Relaxed structures: P-4m2 AlInAs2(112) [zincblende (110)] on P63/mmc WSe2(0001)

2 cells of AlInAs2(112) on 10 of WSe2(0001), with [1-10] along [1-100]; the film is strained by −0.8% and −2.4% in the plane and +1.4% along its normal. The learned potential PET-MAD placed the film on the substrate, for up to three pairs of terminations. DFT then relaxed up to 6 Å on each side of the interface, with the rest of the substrate held and the rest of the film rigid, and the same atoms of each slab alone.

The strained slab of P-4m2 AlInAs2(112) [zincblende (110)] alone (22 Al, 44 As and 22 In atoms), relaxed in r2SCAN+rVV10:
88
Lattice="0 5.7146 0 -16.4966 0 0 0 0 35.84" pbc="T T F"
As -9.668 4.303 7.041
As -1.42 4.303 7.041
As -14.012 4.084 7.23
As -5.764 4.084 7.23
In -11.872 5.429 7.802
In -3.624 5.429 7.802
Al -15.934 5.398 7.884
Al -7.686 5.398 7.884
As -15.882 1.537 9.439
As -7.634 1.536 9.439
Al -13.907 2.989 9.433
In -9.781 3.018 9.36
Al -5.658 2.989 9.433
In -1.533 3.018 9.361
As -11.928 1.55 9.624
As -3.679 1.55 9.625
As -13.83 4.382 11.493
As -5.582 4.382 11.493
In -15.994 0.112 11.637
Al -11.845 0.108 11.625
In -7.746 0.112 11.637
Al -3.596 0.108 11.625
As -9.884 4.349 11.653
As -1.635 4.349 11.653
As -11.777 1.535 13.614
As -3.529 1.535 13.614
In -13.923 2.996 13.71
Al -9.806 2.981 13.704
In -5.675 2.996 13.71
Al -1.557 2.981 13.704
As -16.076 1.543 13.799
As -7.828 1.543 13.799
As -9.73 4.392 15.72
As -1.482 4.392 15.72
Al -16.007 0.124 15.811
In -11.876 0.139 15.816
Al -7.759 0.124 15.811
In -3.628 0.139 15.816
As -14.03 4.401 15.906
As -5.781 4.401 15.906
As -15.932 1.535 17.827
As -7.684 1.535 17.827
Al -13.96 2.981 17.917
In -9.829 2.996 17.922
Al -5.712 2.981 17.917
In -1.581 2.996 17.922
As -11.983 1.543 18.012
As -3.735 1.543 18.012
As -13.885 4.392 19.933
As -5.637 4.392 19.933
In -16.031 0.139 20.029
Al -11.914 0.124 20.023
In -7.783 0.139 20.029
Al -3.665 0.124 20.023
As -9.936 4.401 20.118
As -1.688 4.401 20.118
As -11.838 1.535 22.04
As -3.59 1.535 22.04
In -13.984 2.996 22.135
Al -9.867 2.981 22.13
In -5.736 2.996 22.135
Al -1.619 2.981 22.13
As -16.138 1.543 22.225
As -7.889 1.543 22.225
Al -16.071 0.11 24.21
In -11.926 0.112 24.208
Al -7.822 0.11 24.21
In -3.677 0.112 24.208
As -9.785 4.351 24.172
As -1.537 4.351 24.172
As -14.088 4.382 24.349
As -5.839 4.382 24.349
As -15.996 1.557 26.206
As -7.748 1.557 26.206
As -12.044 1.53 26.406
As -3.796 1.53 26.406
Al -14.01 2.984 26.41
Al -5.762 2.984 26.41
In -9.905 3.016 26.465
In -1.656 3.016 26.465
In -16.059 5.428 28.012
Al -11.988 5.401 27.974
In -7.811 5.428 28.012
Al -3.74 5.401 27.974
As -13.919 4.091 28.603
As -5.671 4.091 28.603
As -10.006 4.291 28.792
As -1.757 4.291 28.792
